Relaxed structures: Mo on CdS(000-1)

The contact is strained to fit the semiconductor's face, in one or more orientations, and the learned potential PET-MAD chose the terminations. DFT then relaxed each cell, with the semiconductor's middle held.

A periodic cell with two interfaces (Cd27Mo56S33), relaxed in r2SCAN:
116
Lattice="6.2555 3.6116 0 -4.1703 7.2232 0 1.7693 0.3857 39.7248" pbc="T T T"
Cd 2.085 1.204 1.277
Cd 0 4.816 1.277
Cd 4.17 4.816 1.277
Cd 2.085 8.427 1.277
S 2.085 3.612 2.111
S 6.256 3.612 2.111
S 0 7.223 2.111
S 4.17 7.223 2.111
Cd 2.085 3.612 4.666
Cd 6.256 3.612 4.666
Cd 0 7.223 4.666
Cd 4.17 7.223 4.666
S 2.085 1.204 5.5
S 0 4.816 5.5
S 4.17 4.815 5.5
S 2.085 8.427 5.5
Cd 4.06 4.746 8.036
Cd 2.119 1.262 8.076
Cd 0.11 4.734 8.061
Cd 2.062 8.459 8.052
S 4.156 7.205 8.809
S 6.24 3.675 8.909
S 0.029 7.166 8.895
S 2.093 3.573 8.98
Cd 3.65 7.058 11.233
Cd 6.204 4.361 11.306
Cd 0.731 7 11.309
S 2.824 1.628 12.032
S 0.334 3.929 11.971
S 3.504 4.533 12.015
S -2.345 5.928 12.197
Mo 1.036 2.256 13.641
Mo 1.649 5.126 13.62
Mo 4.024 2.826 13.695
Mo 2.201 7.753 13.743
Mo -1.134 4.512 13.782
Mo -0.843 7.318 13.796
Mo 4.545 5.561 13.871
Mo 2.535 10.448 13.887
Mo 2.782 3.898 15.816
Mo 2.302 1.225 15.874
Mo 0.002 3.508 15.933
Mo 0.477 6.181 15.886
Mo 3.318 6.672 15.871
Mo 0.955 8.854 15.895
Mo 5.638 4.422 15.953
Mo -2.433 5.745 15.972
Mo 1.134 2.362 18.062
Mo 3.965 2.817 18.063
Mo -1.212 4.606 18.054
Mo 1.647 5.103 18.053
Mo 4.493 5.515 18.061
Mo -0.707 7.328 18.061
Mo 2.138 7.79 18.076
Mo 2.697 10.49 18.072
Mo 2.281 1.237 20.241
Mo -0.059 3.506 20.21
Mo 2.824 3.936 20.231
Mo 5.676 4.405 20.214
Mo 0.467 6.194 20.228
Mo 3.343 6.651 20.226
Mo 0.991 8.903 20.215
Mo 3.841 9.384 20.217
Mo 1.123 2.345 22.385
Mo 3.994 2.835 22.384
Mo -1.241 4.602 22.389
Mo 1.657 5.062 22.379
Mo 4.489 5.532 22.393
Mo -0.69 7.327 22.376
Mo 2.158 7.788 22.373
Mo 2.646 10.482 22.398
Mo 2.332 1.216 24.467
Mo -0.077 3.521 24.472
Mo 0.508 6.169 24.504
Mo 3.804 9.38 24.514
Mo 2.834 3.916 24.567
Mo 5.633 4.349 24.643
Mo 3.267 6.586 24.613
Mo 0.986 8.877 24.637
Mo -1.262 4.586 26.511
Mo 1.09 2.351 26.597
Mo 2.825 10.566 26.65
Mo 4.513 5.599 26.687
Mo -0.685 7.13 26.668
Mo 2.093 7.828 26.74
Mo 3.821 2.739 26.861
Mo 1.588 4.944 26.861
S 2.219 1.131 28.325
S -0.263 3.441 28.338
S 3.365 4.491 28.45
S 0.877 6.598 28.429
S 1.616 9.567 28.393
Cd 1.73 7.698 30.715
Cd -2.397 7.612 30.828
Cd -0.27 3.991 30.906
Cd 3.812 4.034 30.965
S 3.856 8.807 31.588
S 5.951 5.181 31.678
S 1.734 5.29 31.705
S -0.331 8.843 31.684
Cd 1.769 5.201 34.224
Cd 5.94 5.201 34.224
Cd -0.316 8.813 34.224
Cd 3.854 8.813 34.224
S -0.316 3.997 35.059
S 3.854 3.997 35.059
S -2.401 7.609 35.059
S 1.769 7.609 35.059
Cd -0.316 3.997 37.613
Cd 3.854 3.997 37.613
Cd -2.401 7.609 37.613
Cd 1.769 7.609 37.613
S 1.769 5.201 38.448
S 5.94 5.201 38.448
S -0.316 8.813 38.448
S 3.854 8.813 38.448

A periodic cell with two interfaces (Cd40Mo78S49), relaxed in r2SCAN:
167
Lattice="-4.1703 7.2232 0 -8.3407 -7.2232 0 1.2135 0.8857 38.1624" pbc="T T T"
Cd -8.341 -2.408 1.277
Cd -4.17 -2.408 1.277
Cd -10.426 1.204 1.277
Cd -6.255 1.204 1.277
Cd -2.085 1.204 1.277
Cd -4.17 4.815 1.277
S -6.255 -3.612 2.111
S -8.341 0 2.111
S -4.17 0 2.111
S 0 0 2.111
S -6.255 3.612 2.111
S -2.085 3.612 2.111
Cd -6.255 -3.612 4.666
Cd -8.341 0 4.666
Cd -4.17 0 4.666
Cd 0 0 4.666
Cd -6.255 3.612 4.666
Cd -2.085 3.612 4.666
S -8.341 -2.408 5.5
S -4.17 -2.408 5.5
S -10.426 1.204 5.5
S -6.255 1.204 5.5
S -2.085 1.204 5.5
S -4.17 4.816 5.5
Cd -8.401 -2.352 8.049
Cd -10.271 1.128 8.035
Cd -4.018 4.745 8.039
Cd -4.24 -2.422 8.079
Cd -6.298 1.2 8.113
Cd -2.06 1.323 8.055
S 0.024 -0.012 8.82
S -6.348 -3.695 8.88
S -8.278 -0.022 8.935
S -4.14 0.008 8.923
S -6.226 3.703 8.858
S -2.024 3.621 8.988
Cd -7.255 -4.25 11.186
Cd -6.157 4.633 11.178
Cd 0.192 0.156 11.262
Cd -3.808 -0.156 11.386
S -7.17 -1.706 12.003
S -9.507 0.478 11.963
S -1.859 2.077 12.01
S -4.514 -3.487 12.145
S -6.167 1.651 12.06
S -3.456 4.799 12.059
Mo -7.814 -0.035 13.59
Mo -8.476 -5.646 13.728
Mo -5.853 -5.128 13.689
Mo -3.051 -1.781 13.747
Mo -5.642 -2.195 13.826
Mo -10.458 -0.754 13.77
Mo -4.925 3.22 13.767
Mo -2.289 3.654 13.791
Mo -4.678 5.957 13.819
Mo -8.169 -2.893 13.862
Mo -5.233 0.512 13.936
Mo -2.713 0.911 13.905
Mo -7.442 2.697 13.884
Mo -9.273 -1.743 15.936
Mo -7.022 -3.978 15.989
Mo -11.505 0.439 15.955
Mo -8.966 1.018 15.954
Mo -3.792 2.132 16.021
Mo -6.066 4.295 15.983
Mo -3.518 4.893 16.027
Mo -4.472 -3.452 16.071
Mo -6.731 -1.197 16.068
Mo -4.135 -0.736 16.083
Mo -1.575 -0.099 16.052
Mo -6.366 1.519 16.079
Mo -1.23 2.64 16.067
Mo -10.393 -0.658 18.234
Mo -2.354 3.781 18.243
Mo -5.913 -5.14 18.264
Mo -8.147 -2.893 18.289
Mo -5.593 -2.371 18.276
Mo -3.018 -1.776 18.277
Mo -7.839 -0.15 18.263
Mo -5.255 0.457 18.284
Mo -2.691 0.979 18.282
Mo -0.119 1.563 18.274
Mo -7.522 2.642 18.257
Mo -4.932 3.222 18.274
Mo -4.616 5.986 18.255
Mo -7.02 -4.012 20.546
Mo -4.466 -3.471 20.512
Mo -9.269 -1.804 20.529
Mo -6.708 -1.23 20.526
Mo -4.137 -0.7 20.513
Mo -1.555 -0.105 20.517
Mo -11.513 0.436 20.515
Mo -8.955 0.984 20.523
Mo -6.382 1.538 20.503
Mo -3.8 2.121 20.514
Mo -1.242 2.658 20.526
Mo -6.065 4.3 20.494
Mo -3.482 4.899 20.5
Mo -3.034 -1.773 22.688
Mo -7.808 -0.075 22.733
Mo -5.294 0.481 22.738
Mo -4.908 3.213 22.689
Mo -4.628 5.923 22.694
Mo -5.899 -5.12 22.802
Mo -8.129 -2.896 22.794
Mo -5.585 -2.387 22.794
Mo -10.392 -0.684 22.777
Mo -2.65 0.962 22.752
Mo -0.122 1.518 22.789
Mo -7.513 2.654 22.792
Mo -2.362 3.755 22.846
Mo -4.207 -0.629 24.801
Mo -9.173 -1.703 24.856
Mo -6.033 4.273 24.875
Mo -3.272 7.47 24.869
Mo -4.456 -3.337 25.018
Mo -1.607 -0.184 25.008
Mo -6.319 1.62 24.995
Mo -3.76 1.996 25.014
Mo -7.058 -4.143 25.116
Mo -6.696 -1.159 25.135
Mo -8.951 1.034 25.063
Mo -1.176 2.747 25.136
Mo -3.442 4.817 25.063
S -3.076 -1.738 26.577
S -4.878 3.321 26.713
S -6.104 -2.766 26.819
S -7.346 0.463 26.827
S -10.719 1.327 26.758
S -2.157 1.306 26.782
S -1.688 4.486 26.795
Cd -5.075 4.411 29.187
Cd -9.294 -2.695 29.289
Cd -5.094 -2.697 29.256
Cd -11.238 0.924 29.279
Cd -2.854 0.868 29.285
Cd -7.097 0.873 29.371
S -2.959 -1.555 30.066
S -7.199 -1.541 30.125
S -4.973 2.019 30.103
S -9.155 2.136 30.113
S -0.802 2.127 30.11
S -3.066 5.737 30.066
Cd -7.127 -1.522 32.662
Cd -2.957 -1.522 32.662
Cd -9.212 2.09 32.662
Cd -5.042 2.09 32.662
Cd -0.872 2.09 32.662
Cd -2.957 5.701 32.662
S -9.212 -2.726 33.496
S -5.042 -2.726 33.496
S -11.297 0.886 33.496
S -7.127 0.886 33.496
S -2.957 0.886 33.496
S -5.042 4.497 33.496
Cd -9.212 -2.726 36.051
Cd -5.042 -2.726 36.051
Cd -11.297 0.886 36.051
Cd -7.127 0.886 36.051
Cd -2.957 0.886 36.051
Cd -5.042 4.497 36.051
S -7.127 -1.522 36.885
S -2.957 -1.522 36.885
S -9.212 2.09 36.885
S -5.042 2.09 36.885
S -0.872 2.09 36.885
S -2.957 5.701 36.885

A periodic cell with two interfaces (Cd41Mo70S51), relaxed in r2SCAN:
162
Lattice="6.2555 3.6116 0 -6.2555 10.8349 0 0.4726 -3.0658 37.5984" pbc="T T T"
Cd 2.085 1.204 1.277
Cd 0 4.816 1.277
Cd 4.17 4.816 1.277
Cd -2.085 8.427 1.277
Cd 2.085 8.427 1.277
Cd 0 12.039 1.277
S 0 0 2.111
S -2.085 3.612 2.111
S 2.085 3.612 2.111
S -4.17 7.223 2.111
S 0 7.223 2.111
S -2.085 10.835 2.111
Cd 0 0 4.666
Cd -2.085 3.612 4.666
Cd 2.085 3.612 4.666
Cd -4.17 7.223 4.666
Cd 0 7.223 4.666
Cd -2.085 10.835 4.666
S 2.085 1.204 5.5
S 0 4.816 5.5
S 4.17 4.815 5.5
S -2.085 8.427 5.5
S 2.085 8.427 5.5
S 0 12.039 5.5
Cd -0.042 4.84 8.035
Cd 2.105 8.396 8.027
Cd -2.03 8.469 8.029
Cd 1.996 1.092 8.073
Cd 4.244 4.753 8.06
Cd -0.039 12.141 8.067
S -4.144 7.224 8.708
S 2.056 3.606 8.833
S -2.075 10.839 8.927
S -0.041 -0.003 8.982
S -2.088 3.605 8.953
S 0.014 7.23 8.965
Cd -3.699 6.982 11.171
Cd 1.97 3.481 11.281
Cd -2.195 4.523 11.288
Cd -0.529 7.037 11.446
Cd -2.059 11.243 11.482
S 0.336 12.148 11.711
S 1.708 0.794 11.794
S 1.785 6.109 12.604
S 0.88 9.142 12.714
S -0.629 2.675 12.993
S 4.747 3.352 12.977
S -3.253 9.042 13
Mo -5.407 10.076 13.58
Mo 1.64 2.08 13.823
Mo -1.945 6.087 13.803
Mo -0.019 11.117 13.845
Mo 2.733 4.367 13.907
Mo 3.541 7.169 13.939
Mo -1.099 8.621 13.914
Mo -1.002 1.118 14.931
Mo 4.37 2.012 14.946
Mo 0.717 6.219 14.899
Mo -3.824 7.727 14.995
Mo 1.586 8.831 14.988
Mo -2.863 10.445 15.006
Mo -0.158 3.798 15.059
Mo 1.465 1.15 16.244
Mo -5.71 9.431 16.248
Mo 2.368 3.769 16.321
Mo -2.105 5.321 16.313
Mo 3.252 6.344 16.306
Mo -1.203 7.872 16.297
Mo -0.327 10.425 16.33
Mo 3.991 1.256 17.521
Mo -0.457 2.806 17.499
Mo 4.908 3.824 17.492
Mo 0.433 5.404 17.54
Mo -4.046 6.92 17.525
Mo 1.327 7.951 17.537
Mo -3.165 9.499 17.476
Mo 1.175 0.363 18.788
Mo 2.072 2.922 18.817
Mo -2.409 4.486 18.81
Mo 2.975 5.528 18.826
Mo -1.501 7.058 18.841
Mo -0.612 9.653 18.801
Mo 0.299 12.225 18.795
Mo 3.714 0.452 20.003
Mo -0.768 1.999 20.029
Mo 4.606 3.046 19.997
Mo 0.14 4.574 20.023
Mo 1.012 7.161 20.045
Mo -3.439 8.709 20.02
Mo 1.927 9.723 20.035
Mo 0.891 -0.451 21.3
Mo 1.775 2.128 21.315
Mo 2.666 4.711 21.34
Mo -1.783 6.247 21.313
Mo -0.896 8.832 21.329
Mo -0.008 11.426 21.302
Mo -2.701 3.671 21.358
Mo -1.051 1.167 22.522
Mo 4.287 2.2 22.525
Mo -0.179 3.756 22.543
Mo -3.728 7.851 22.544
Mo 1.623 8.927 22.55
Mo -2.838 10.46 22.533
Mo 0.744 6.349 22.58
Mo -0.308 10.556 23.849
Mo 0.619 -1.315 23.855
Mo 1.406 1.299 23.872
Mo 2.396 3.854 23.885
Mo -2.06 5.36 23.88
Mo 3.214 6.394 23.928
Mo -1.25 7.954 23.861
Mo 4.203 1.489 24.913
Mo -0.337 2.949 24.914
Mo 4.897 4.065 24.923
Mo -3.27 9.836 24.903
Mo 0.428 5.609 25.005
Mo -3.937 7.109 24.982
Mo 1.236 8.139 25.046
S -2.928 5.252 26.13
S -2.162 8.224 26.135
S 2.343 0.833 26.245
S 6.012 2.413 26.224
S 0.33 10.157 26.173
S -2.122 2.207 26.344
S 1.412 3.799 26.251
S 0.652 6.845 27.002
Cd 4.665 4.191 28.589
Cd 0.492 11.445 28.588
Cd -1.443 7.736 28.665
Cd 2.541 7.743 28.712
Cd 0.533 4.208 28.786
Cd 2.562 0.53 28.858
S 0.457 1.762 29.53
S 4.66 1.797 29.497
S -1.607 5.328 29.543
S -3.636 8.931 29.493
S 2.635 5.339 29.606
S 0.52 9.084 29.596
Cd 0.473 1.75 32.098
Cd 4.643 1.75 32.098
Cd -1.613 5.361 32.098
Cd 2.558 5.361 32.098
Cd -3.698 8.973 32.098
Cd 0.473 8.973 32.098
S 2.558 0.546 32.932
S 0.473 4.157 32.932
S 4.643 4.157 32.932
S -1.613 7.769 32.932
S 2.558 7.769 32.932
S 0.473 11.381 32.932
Cd 2.558 0.546 35.487
Cd 0.473 4.157 35.487
Cd 4.643 4.157 35.487
Cd -1.613 7.769 35.487
Cd 2.558 7.769 35.487
Cd 0.473 11.381 35.487
S 0.473 1.75 36.321
S 4.643 1.75 36.321
S -1.613 5.361 36.321
S 2.558 5.361 36.321
S -3.698 8.973 36.321
S 0.473 8.973 36.321
